Relaxed structures from a DFT study of interstitial H at the Σ7 (321)[-111] symmetric tilt grain boundary in CsCl-type RuAl

They can include metastable forms and reference structures, such as a clean host or a free molecule. Learned potentials proposed many of the starting structures, and made any amorphous part.

A periodic cell (Al90HRu90), relaxed in r2SCAN with the first 24 atoms held:
181
Lattice="8.6113 -6.4441 0 6.889 6.4441 0 0 0 24.3946" pbc="T T T"
Ru 3.424 -1.049 1.202
Ru 8.591 -1.049 1.202
Ru 13.757 -1.049 1.202
Al 6.037 -1.088 1.291
Al 11.203 -1.088 1.291
Al 7.759 5.356 1.291
Al 5.936 -0.895 22.916
Al 11.103 -0.895 22.916
Al 7.659 5.549 22.916
Ru 3.324 -0.909 22.984
Ru 8.491 -0.909 22.984
Ru 13.658 -0.909 22.984
Al 4.276 -3.051 24.081
Al 9.443 -3.051 24.081
Al 5.999 3.393 24.081
Ru 6.864 -3.088 24.207
Ru 12.03 -3.088 24.207
Ru 8.586 3.356 24.207
Al 7.646 -5.486 24.324
Al 4.201 0.958 24.324
Al 9.368 0.958 24.324
Ru 1.652 1.001 24.379
Ru 6.818 1.001 24.379
Ru 11.985 1.001 24.379
Ru 8.755 -5.142 2.075
Ru 5.311 1.301 2.075
Ru 10.479 1.301 2.076
Al 2.76 1.297 2.181
Al 7.928 1.296 2.183
Al 13.094 1.297 2.183
Ru 5.1 -2.893 2.699
Ru 10.267 -2.892 2.7
Ru 6.822 3.551 2.699
Al 7.688 -2.859 2.754
Al 4.243 3.585 2.753
Al 9.41 3.585 2.753
Ru 1.74 -0.56 3.619
Al 4.334 -0.563 3.629
Ru 6.907 -0.56 3.62
Al 9.501 -0.563 3.63
Ru 12.073 -0.56 3.62
Al 14.668 -0.562 3.629
Ru 6.961 -4.679 4.457
Al 9.551 -4.69 4.48
Ru 3.516 1.764 4.452
Al 6.106 1.753 4.48
Ru 8.684 1.764 4.455
Al 11.274 1.754 4.482
Ru 3.455 -2.401 5.172
Al 6.021 -2.409 5.156
Ru 8.621 -2.401 5.174
Al 11.187 -2.409 5.155
Ru 5.177 4.044 5.172
Al 7.743 4.035 5.153
Al 2.619 -0.1 6.003
Ru 5.203 -0.102 6.005
Al 7.785 -0.102 6.006
Ru 10.37 -0.101 6.007
Al 12.952 -0.1 6.007
Ru 6.925 6.344 6.006
Al 7.826 -4.234 6.849
Ru 10.396 -4.237 6.842
Al 4.377 2.208 6.837
Ru 6.953 2.205 6.84
Al 9.549 2.208 6.848
Ru 12.12 2.207 6.846
Ru 6.909 -1.96 7.568
Ru 12.074 -1.957 7.567
Al 4.32 -1.944 7.56
Al 9.486 -1.946 7.561
Al 6.043 4.501 7.559
Ru 8.633 4.485 7.56
Al 0.902 0.345 8.386
Al 6.068 0.338 8.385
Al 11.235 0.342 8.391
Ru 3.49 0.357 8.385
Ru 8.661 0.357 8.388
Ru 13.825 0.361 8.388
Al 11.314 -3.762 9.245
Ru 5.267 2.664 9.238
Al 7.873 2.684 9.241
Al 6.152 -3.761 9.251
Ru 8.721 -3.773 9.268
Ru 10.443 2.674 9.263
Al 2.546 -1.508 9.888
Al 7.715 -1.516 9.895
Al 12.888 -1.513 9.891
Ru 5.15 -1.518 9.972
Ru 10.316 -1.52 9.971
Ru 6.886 4.929 9.959
Al 7.841 -5.573 10.714
Al 4.4 0.868 10.705
Al 9.569 0.878 10.714
Ru 1.84 0.886 10.779
Ru 7.016 0.872 10.762
Ru 12.173 0.886 10.779
Al 6.076 3.045 11.708
Al 9.507 -3.4 11.871
Al 11.235 3.05 11.857
Ru 6.922 -3.366 12.002
Ru 3.469 3.048 11.973
Ru 8.64 3.092 11.99
Al 6.108 -0.967 12.128
Al 11.277 -0.977 12.131
Al 7.802 5.488 12.137
Ru 3.48 -1.012 12.175
Ru 8.666 -1.008 12.181
Ru 13.798 -1.01 12.175
Ru 1.742 1.049 13.4
Ru 6.904 1.064 13.377
Ru 12.067 1.056 13.398
Al 7.743 -5.387 13.493
Al 4.299 1.071 13.484
Al 9.457 1.091 13.487
H 5.55 4.159 13.515
Ru 5.025 -1.304 14.281
Ru 10.185 -1.293 14.287
Ru 6.813 5.159 14.338
Al 2.43 -1.284 14.401
Al 7.569 -1.284 14.384
Al 12.735 -1.227 14.421
Ru 8.673 -3.548 14.893
Ru 5.202 2.895 14.904
Ru 10.397 2.895 14.907
Al 6.09 -3.583 14.954
Al 11.246 -3.576 14.96
Al 7.805 2.857 14.969
Ru 3.436 0.573 15.827
Al 6.002 0.571 15.82
Ru 8.59 0.566 15.823
Al 11.161 0.574 15.841
Ru 13.764 0.582 15.842
Al 0.845 0.583 15.852
Ru 6.815 -1.759 16.659
Al 9.391 -1.753 16.687
Ru 11.981 -1.758 16.667
Al 4.228 -1.75 16.688
Al 5.95 4.693 16.694
Ru 8.548 4.683 16.677
Al 7.762 -4.024 17.367
Ru 10.326 -4.036 17.387
Al 4.312 2.414 17.371
Ru 6.879 2.402 17.382
Al 9.48 2.409 17.365
Ru 12.047 2.405 17.382
Ru 8.573 -6.342 18.22
Al 2.55 0.101 18.215
Ru 5.132 0.1 18.211
Al 7.714 0.099 18.212
Ru 10.294 0.099 18.215
Al 12.878 0.098 18.219
Ru 3.384 -2.21 19.058
Al 5.954 -2.211 19.055
Ru 8.549 -2.208 19.054
Al 11.12 -2.21 19.06
Ru 5.105 4.235 19.056
Al 7.675 4.232 19.059
Ru 6.869 -4.492 19.774
Al 9.458 -4.504 19.768
Al 6.013 1.938 19.766
Al 11.18 1.938 19.765
Ru 3.424 1.952 19.776
Ru 8.591 1.952 19.775
Ru 1.676 -0.366 20.599
Ru 6.841 -0.366 20.598
Ru 12.008 -0.365 20.6
Al 4.269 -0.347 20.597
Al 9.433 -0.347 20.599
Al 14.6 -0.348 20.601
Ru 5.052 -2.684 21.471
Al 7.621 -2.697 21.452
Ru 10.218 -2.683 21.472
Al 4.176 3.747 21.453
Al 9.343 3.746 21.454
Ru 6.774 3.759 21.472
Al 2.626 1.5 22.1
Al 7.793 1.499 22.1
Al 12.96 1.5 22.1
Ru 8.635 -4.936 22.18
Ru 5.191 1.508 22.18
Ru 10.357 1.509 22.18

A periodic cell (Al90HRu90), relaxed in r2SCAN with the first 24 atoms held:
181
Lattice="8.6113 -6.4441 0 6.889 6.4441 0 0 0 24.3946" pbc="T T T"
Ru 3.424 -1.049 1.202
Ru 8.591 -1.049 1.202
Ru 13.757 -1.049 1.202
Al 6.037 -1.088 1.291
Al 11.203 -1.088 1.291
Al 7.759 5.356 1.291
Al 5.936 -0.895 22.916
Al 11.103 -0.895 22.916
Al 7.659 5.549 22.916
Ru 3.324 -0.909 22.984
Ru 8.491 -0.909 22.984
Ru 13.658 -0.909 22.984
Al 4.276 -3.051 24.081
Al 9.443 -3.051 24.081
Al 5.999 3.393 24.081
Ru 6.864 -3.088 24.207
Ru 12.03 -3.088 24.207
Ru 8.586 3.356 24.207
Al 7.646 -5.486 24.324
Al 4.201 0.958 24.324
Al 9.368 0.958 24.324
Ru 1.652 1.001 24.379
Ru 6.818 1.001 24.379
Ru 11.985 1.001 24.379
Ru 8.756 -5.14 2.074
Ru 5.312 1.303 2.074
Ru 10.479 1.303 2.075
Al 2.761 1.299 2.179
Al 7.929 1.299 2.182
Al 13.096 1.3 2.182
Ru 5.102 -2.891 2.699
Ru 10.268 -2.89 2.699
Ru 6.824 3.553 2.699
Al 7.689 -2.857 2.754
Al 4.244 3.587 2.753
Al 9.411 3.587 2.754
Ru 1.742 -0.557 3.618
Al 4.336 -0.56 3.628
Ru 6.909 -0.557 3.618
Al 9.503 -0.561 3.628
Ru 12.075 -0.557 3.619
Al 14.67 -0.559 3.628
Ru 3.517 1.767 4.449
Ru 6.964 -4.676 4.455
Al 9.553 -4.687 4.479
Al 6.108 1.756 4.478
Ru 8.687 1.766 4.454
Al 11.277 1.757 4.481
Ru 3.457 -2.398 5.172
Al 6.023 -2.406 5.154
Ru 8.624 -2.397 5.174
Al 11.19 -2.406 5.153
Ru 5.179 4.049 5.17
Al 7.745 4.039 5.152
Al 2.622 -0.095 6.003
Ru 5.206 -0.099 6.003
Al 7.788 -0.098 6.003
Ru 10.373 -0.097 6.006
Al 12.956 -0.095 6.006
Ru 6.928 6.349 6.005
Al 7.831 -4.23 6.849
Ru 10.399 -4.232 6.84
Al 4.378 2.211 6.827
Ru 6.957 2.211 6.836
Al 9.553 2.215 6.846
Ru 12.124 2.211 6.844
Ru 6.913 -1.957 7.566
Ru 12.078 -1.952 7.563
Al 4.323 -1.94 7.559
Al 9.49 -1.942 7.563
Al 6.046 4.507 7.555
Ru 8.634 4.492 7.561
Al 6.073 0.343 8.38
Al 11.243 0.347 8.391
Al 0.909 0.354 8.384
Ru 3.496 0.365 8.384
Ru 8.668 0.362 8.381
Ru 13.831 0.366 8.389
Al 11.317 -3.754 9.243
Ru 5.264 2.671 9.217
Al 7.874 2.691 9.236
Al 6.157 -3.756 9.251
Ru 8.726 -3.77 9.269
Ru 10.451 2.675 9.258
Al 2.558 -1.503 9.886
Al 7.727 -1.514 9.892
Al 12.895 -1.508 9.892
Ru 5.157 -1.511 9.969
Ru 10.329 -1.512 9.973
Ru 6.887 4.946 9.958
Al 7.849 -5.569 10.722
Al 4.408 0.878 10.707
Ru 7.026 0.868 10.742
Al 9.582 0.877 10.707
Ru 1.849 0.895 10.779
Ru 12.19 0.886 10.782
Al 6.079 3.047 11.641
Al 11.247 3.048 11.843
Al 9.524 -3.382 11.862
Ru 8.664 3.083 11.939
Ru 6.931 -3.357 11.997
Ru 3.499 3.085 11.988
Al 6.116 -0.958 12.124
Al 11.289 -0.966 12.13
Al 7.848 5.473 12.125
Ru 3.502 -1.014 12.181
Ru 8.66 -0.991 12.184
Ru 13.852 -1.029 12.197
Ru 1.735 1.052 13.393
Ru 6.905 1.087 13.381
Ru 12.073 1.05 13.397
Al 7.737 -5.35 13.49
Al 4.278 1.087 13.493
Al 9.459 1.102 13.486
H 6.436 2.747 13.734
Ru 5.02 -1.29 14.28
Ru 10.18 -1.291 14.281
Ru 6.745 5.177 14.29
Al 2.402 -1.283 14.394
Al 7.566 -1.282 14.384
Al 12.728 -1.28 14.398
Ru 8.667 -3.541 14.903
Ru 5.196 2.91 14.936
Ru 10.399 2.902 14.903
Al 6.085 -3.58 14.957
Al 11.23 -3.581 14.963
Al 7.837 2.864 15.061
Al 0.831 0.578 15.834
Ru 3.425 0.568 15.83
Al 5.999 0.567 15.835
Ru 8.593 0.562 15.825
Al 11.162 0.567 15.835
Ru 13.755 0.569 15.828
Ru 6.813 -1.761 16.659
Al 9.391 -1.753 16.69
Ru 11.98 -1.767 16.665
Al 4.226 -1.75 16.688
Al 5.947 4.694 16.694
Ru 8.541 4.695 16.674
Al 7.751 -4.031 17.363
Ru 10.314 -4.042 17.387
Al 4.301 2.408 17.387
Ru 6.87 2.398 17.403
Al 9.477 2.411 17.371
Ru 12.041 2.402 17.381
Ru 8.569 -6.344 18.215
Al 2.546 0.104 18.219
Ru 5.128 0.097 18.216
Al 7.712 0.095 18.213
Ru 10.293 0.098 18.215
Al 12.875 0.096 18.213
Ru 3.378 -2.21 19.055
Al 5.949 -2.214 19.054
Ru 8.544 -2.211 19.054
Al 11.115 -2.212 19.057
Ru 5.101 4.235 19.058
Al 7.671 4.232 19.06
Ru 6.864 -4.493 19.774
Al 9.452 -4.506 19.768
Al 6.006 1.937 19.776
Al 11.176 1.939 19.766
Ru 3.418 1.952 19.782
Ru 8.586 1.95 19.777
Ru 1.672 -0.366 20.6
Ru 6.839 -0.368 20.599
Ru 12.006 -0.366 20.599
Al 4.265 -0.349 20.598
Al 9.431 -0.349 20.598
Al 14.598 -0.347 20.599
Ru 5.049 -2.684 21.471
Al 7.619 -2.698 21.453
Ru 10.216 -2.684 21.472
Al 4.175 3.747 21.454
Al 9.342 3.746 21.453
Ru 6.772 3.761 21.474
Al 2.623 1.499 22.103
Al 7.791 1.498 22.101
Al 12.958 1.499 22.1
Ru 8.632 -4.936 22.18
Ru 5.188 1.507 22.182
Ru 10.356 1.508 22.18

A periodic cell (Al90HRu90), relaxed in r2SCAN with the first 24 atoms held:
181
Lattice="8.6113 -6.4441 0 6.889 6.4441 0 0 0 24.3946" pbc="T T T"
Ru 3.424 -1.049 1.202
Ru 8.591 -1.049 1.202
Ru 13.757 -1.049 1.202
Al 6.037 -1.088 1.291
Al 11.203 -1.088 1.291
Al 7.759 5.356 1.291
Al 5.936 -0.895 22.916
Al 11.103 -0.895 22.916
Al 7.659 5.549 22.916
Ru 3.324 -0.909 22.984
Ru 8.491 -0.909 22.984
Ru 13.658 -0.909 22.984
Al 4.276 -3.051 24.081
Al 9.443 -3.051 24.081
Al 5.999 3.393 24.081
Ru 6.864 -3.088 24.207
Ru 12.03 -3.088 24.207
Ru 8.586 3.356 24.207
Al 7.646 -5.486 24.324
Al 4.201 0.958 24.324
Al 9.368 0.958 24.324
Ru 1.652 1.001 24.379
Ru 6.818 1.001 24.379
Ru 11.985 1.001 24.379
Ru 8.757 -5.145 2.076
Ru 5.313 1.298 2.076
Ru 10.48 1.298 2.076
Al 2.761 1.295 2.182
Al 7.929 1.294 2.184
Al 13.096 1.294 2.184
Ru 5.104 -2.896 2.699
Ru 10.27 -2.895 2.699
Ru 6.826 3.549 2.698
Al 7.691 -2.862 2.754
Al 4.246 3.583 2.753
Al 9.413 3.582 2.753
Ru 1.743 -0.564 3.619
Al 4.337 -0.567 3.629
Ru 6.91 -0.564 3.62
Al 9.504 -0.567 3.63
Ru 12.076 -0.563 3.621
Al 14.671 -0.566 3.629
Ru 6.966 -4.684 4.457
Al 9.555 -4.695 4.479
Al 6.111 1.749 4.48
Al 11.278 1.749 4.482
Ru 3.521 1.76 4.452
Ru 8.689 1.759 4.455
Ru 3.459 -2.406 5.173
Al 6.025 -2.414 5.155
Ru 8.626 -2.406 5.175
Al 11.193 -2.414 5.155
Ru 5.182 4.04 5.173
Al 7.748 4.03 5.154
Al 2.624 -0.106 6.004
Ru 5.209 -0.107 6.005
Al 7.791 -0.107 6.006
Ru 10.376 -0.107 6.009
Al 12.958 -0.106 6.007
Ru 6.931 6.338 6.006
Al 7.833 -4.241 6.849
Ru 10.402 -4.243 6.84
Al 4.384 2.202 6.836
Ru 6.96 2.199 6.841
Al 9.555 2.203 6.847
Ru 12.126 2.2 6.845
Al 4.327 -1.952 7.561
Ru 6.915 -1.967 7.567
Al 9.494 -1.955 7.565
Ru 12.082 -1.963 7.567
Al 6.051 4.495 7.562
Ru 8.639 4.479 7.562
Al 0.913 0.341 8.387
Al 6.077 0.333 8.384
Ru 8.671 0.349 8.386
Al 11.245 0.336 8.394
Ru 3.501 0.351 8.385
Ru 13.834 0.354 8.389
Al 11.32 -3.772 9.237
Ru 5.273 2.658 9.24
Al 7.879 2.675 9.24
Al 6.157 -3.77 9.252
Ru 8.726 -3.784 9.269
Ru 10.449 2.664 9.262
Al 2.562 -1.515 9.887
Al 7.729 -1.526 9.892
Al 12.903 -1.518 9.891
Ru 5.163 -1.525 9.97
Ru 10.334 -1.529 9.975
Ru 6.899 4.928 9.963
Al 7.854 -5.588 10.72
Al 4.416 0.855 10.709
Al 9.582 0.864 10.714
Ru 1.857 0.876 10.782
Ru 7.03 0.854 10.76
Ru 12.189 0.873 10.783
Al 6.128 3.036 11.681
Al 9.515 -3.406 11.849
Al 11.248 3.041 11.836
Ru 6.929 -3.367 11.992
Ru 3.498 3.043 11.987
Ru 8.659 3.084 11.978
Al 6.111 -0.975 12.13
Al 11.278 -0.977 12.136
Al 7.813 5.479 12.144
Ru 3.484 -1.029 12.183
Ru 8.669 -1.022 12.189
Ru 13.815 -1.043 12.201
H 4.804 3.777 13.074
Ru 1.736 1.054 13.398
Ru 6.895 1.061 13.376
Ru 12.061 1.057 13.4
Al 7.731 -5.369 13.485
Al 4.287 1.054 13.496
Al 9.447 1.094 13.487
Ru 5.017 -1.298 14.285
Ru 10.179 -1.281 14.291
Ru 6.766 5.181 14.331
Al 2.404 -1.276 14.401
Al 7.56 -1.276 14.389
Al 12.731 -1.205 14.44
Ru 8.665 -3.539 14.891
Ru 5.196 2.92 14.877
Ru 10.386 2.904 14.901
Al 6.08 -3.577 14.957
Al 11.23 -3.575 14.977
Al 7.789 2.869 14.954
Al 0.837 0.584 15.844
Ru 3.424 0.574 15.83
Al 5.995 0.583 15.819
Ru 8.583 0.574 15.822
Al 11.154 0.586 15.843
Ru 13.763 0.592 15.844
Ru 6.807 -1.753 16.661
Ru 11.972 -1.753 16.671
Al 4.218 -1.747 16.688
Al 9.382 -1.748 16.689
Al 5.939 4.697 16.695
Ru 8.534 4.686 16.672
Al 7.756 -4.016 17.369
Ru 10.318 -4.035 17.389
Al 4.308 2.42 17.362
Ru 6.871 2.409 17.374
Al 9.473 2.415 17.361
Ru 12.041 2.411 17.384
Ru 8.568 -6.339 18.218
Al 2.542 0.102 18.216
Ru 5.124 0.104 18.209
Al 7.706 0.105 18.211
Ru 10.287 0.105 18.216
Al 12.872 0.103 18.22
Ru 3.376 -2.207 19.055
Al 5.947 -2.207 19.056
Ru 8.543 -2.203 19.056
Al 11.113 -2.207 19.061
Ru 5.097 4.238 19.056
Al 7.668 4.235 19.058
Ru 6.864 -4.488 19.775
Al 9.453 -4.502 19.769
Al 6.009 1.941 19.763
Al 11.176 1.942 19.766
Ru 3.42 1.955 19.774
Ru 8.586 1.956 19.772
Ru 1.671 -0.364 20.599
Ru 6.837 -0.363 20.598
Ru 12.004 -0.363 20.601
Al 4.264 -0.344 20.596
Al 9.43 -0.343 20.599
Al 14.596 -0.345 20.599
Ru 5.048 -2.681 21.471
Al 7.618 -2.696 21.453
Ru 10.215 -2.682 21.472
Al 4.173 3.748 21.453
Al 9.339 3.748 21.453
Ru 6.77 3.761 21.471
Al 2.625 1.501 22.099
Al 7.791 1.5 22.099
Al 12.958 1.501 22.1
Ru 8.633 -4.935 22.181
Ru 5.189 1.509 22.179
Ru 10.355 1.511 22.18

A periodic cell (Al90HRu90), relaxed in r2SCAN with the first 24 atoms held:
181
Lattice="8.6113 -6.4441 0 6.889 6.4441 0 0 0 24.3946" pbc="T T T"
Ru 3.424 -1.049 1.202
Ru 8.591 -1.049 1.202
Ru 13.757 -1.049 1.202
Al 6.037 -1.088 1.291
Al 11.203 -1.088 1.291
Al 7.759 5.356 1.291
Al 5.936 -0.895 22.916
Al 11.103 -0.895 22.916
Al 7.659 5.549 22.916
Ru 3.324 -0.909 22.984
Ru 8.491 -0.909 22.984
Ru 13.658 -0.909 22.984
Al 4.276 -3.051 24.081
Al 9.443 -3.051 24.081
Al 5.999 3.393 24.081
Ru 6.864 -3.088 24.207
Ru 12.03 -3.088 24.207
Ru 8.586 3.356 24.207
Al 7.646 -5.486 24.324
Al 4.201 0.958 24.324
Al 9.368 0.958 24.324
Ru 1.652 1.001 24.379
Ru 6.818 1.001 24.379
Ru 11.985 1.001 24.379
Ru 8.756 -5.142 2.074
Ru 5.312 1.302 2.075
Ru 10.478 1.303 2.075
Al 2.762 1.298 2.183
Al 7.928 1.298 2.183
Al 13.094 1.299 2.179
Ru 5.101 -2.891 2.699
Ru 10.268 -2.891 2.698
Ru 6.823 3.553 2.699
Al 7.688 -2.858 2.753
Al 4.243 3.586 2.753
Al 9.41 3.586 2.754
Ru 1.741 -0.559 3.618
Al 4.335 -0.562 3.628
Ru 6.907 -0.558 3.62
Al 9.502 -0.56 3.628
Ru 12.074 -0.558 3.618
Al 14.668 -0.561 3.628
Ru 6.96 -4.678 4.449
Al 9.551 -4.689 4.477
Ru 3.519 1.765 4.454
Al 6.109 1.755 4.481
Ru 8.685 1.767 4.456
Al 11.274 1.755 4.479
Ru 3.456 -2.399 5.174
Al 6.022 -2.407 5.154
Ru 8.622 -2.397 5.17
Al 11.188 -2.406 5.151
Ru 5.178 4.044 5.171
Al 7.744 4.037 5.154
Al 2.619 -0.1 6.002
Ru 5.205 -0.098 6.005
Al 7.787 -0.098 6.006
Ru 10.371 -0.098 6.006
Al 12.954 -0.097 6.001
Ru 6.927 6.344 6.003
Al 7.822 -4.233 6.829
Ru 10.398 -4.235 6.835
Al 4.385 2.213 6.846
Ru 6.956 2.209 6.843
Al 9.551 2.211 6.85
Ru 12.119 2.21 6.841
Ru 6.909 -1.954 7.565
Ru 12.077 -1.953 7.559
Al 4.322 -1.944 7.562
Al 9.489 -1.94 7.559
Al 6.044 4.503 7.557
Ru 8.633 4.487 7.564
Al 0.904 0.341 8.383
Al 6.072 0.345 8.39
Al 11.238 0.35 8.388
Ru 3.497 0.361 8.379
Ru 8.661 0.362 8.389
Ru 13.826 0.364 8.381
Al 6.146 -3.758 9.243
Ru 8.703 -3.776 9.225
Al 11.316 -3.756 9.228
Al 7.879 2.687 9.248
Ru 5.283 2.677 9.261
Ru 10.445 2.674 9.269
Al 2.553 -1.508 9.89
Al 7.724 -1.508 9.895
Al 12.888 -1.497 9.882
Ru 5.157 -1.517 9.972
Ru 10.328 -1.508 9.966
Ru 6.878 4.928 9.966
Al 7.842 -5.578 10.704
Ru 1.848 0.877 10.746
Al 4.407 0.872 10.699
Al 9.566 0.874 10.718
Ru 7.015 0.89 10.78
Ru 12.175 0.893 10.782
Al 9.469 -3.392 11.673
Al 6.088 3.046 11.864
Ru 3.489 3.08 11.923
Al 11.234 3.056 11.871
Ru 6.924 -3.364 11.987
Ru 8.649 3.089 11.997
Al 6.121 -0.964 12.129
Al 11.276 -0.964 12.135
Al 7.841 5.493 12.117
Ru 3.498 -0.994 12.178
Ru 8.676 -1.018 12.198
Ru 13.827 -1.024 12.185
H 10.829 -3.71 13.087
Ru 6.917 1.05 13.397
Ru 12.08 1.049 13.397
Ru 1.733 1.083 13.411
Al 7.741 -5.343 13.489
Al 4.314 1.081 13.488
Al 9.468 1.096 13.483
Ru 5.022 -1.304 14.282
Ru 10.177 -1.275 14.312
Ru 6.753 5.167 14.271
Al 2.409 -1.288 14.384
Al 7.563 -1.294 14.393
Al 12.736 -1.283 14.4
Ru 8.673 -3.535 14.935
Ru 5.228 2.903 14.893
Ru 10.398 2.899 14.902
Al 6.086 -3.586 14.966
Al 7.808 2.866 14.955
Al 11.252 -3.587 15.087
Al 0.837 0.571 15.84
Ru 3.432 0.56 15.825
Al 6 0.567 15.83
Ru 8.595 0.564 15.822
Al 11.172 0.58 15.839
Ru 13.765 0.567 15.827
Al 4.225 -1.753 16.689
Ru 6.814 -1.761 16.669
Al 9.392 -1.754 16.71
Ru 11.988 -1.749 16.675
Al 5.954 4.692 16.681
Ru 8.539 4.681 16.659
Al 7.751 -4.034 17.371
Ru 10.313 -4.05 17.417
Al 4.313 2.41 17.369
Ru 6.877 2.4 17.375
Al 9.476 2.41 17.361
Ru 12.043 2.404 17.385
Ru 8.574 -6.348 18.216
Al 2.548 0.092 18.214
Ru 5.13 0.098 18.214
Al 7.713 0.099 18.213
Ru 10.295 0.102 18.218
Al 12.883 0.104 18.218
Ru 3.379 -2.213 19.053
Al 5.949 -2.212 19.06
Ru 8.543 -2.211 19.062
Al 11.117 -2.211 19.063
Ru 5.103 4.234 19.052
Al 7.673 4.229 19.052
Ru 6.866 -4.492 19.779
Al 9.452 -4.51 19.782
Ru 3.423 1.949 19.777
Al 6.013 1.939 19.764
Al 11.178 1.939 19.768
Ru 8.589 1.951 19.773
Ru 1.674 -0.37 20.599
Al 4.266 -0.35 20.598
Ru 6.84 -0.365 20.599
Ru 12.007 -0.366 20.6
Al 9.433 -0.348 20.599
Al 14.599 -0.349 20.598
Ru 5.05 -2.684 21.474
Al 7.619 -2.698 21.457
Ru 10.218 -2.684 21.475
Al 4.176 3.746 21.452
Al 9.342 3.746 21.452
Ru 6.772 3.76 21.471
Al 2.626 1.498 22.1
Al 7.793 1.499 22.099
Al 12.958 1.498 22.101
Ru 8.633 -4.937 22.183
Ru 5.191 1.507 22.179
Ru 10.356 1.508 22.18
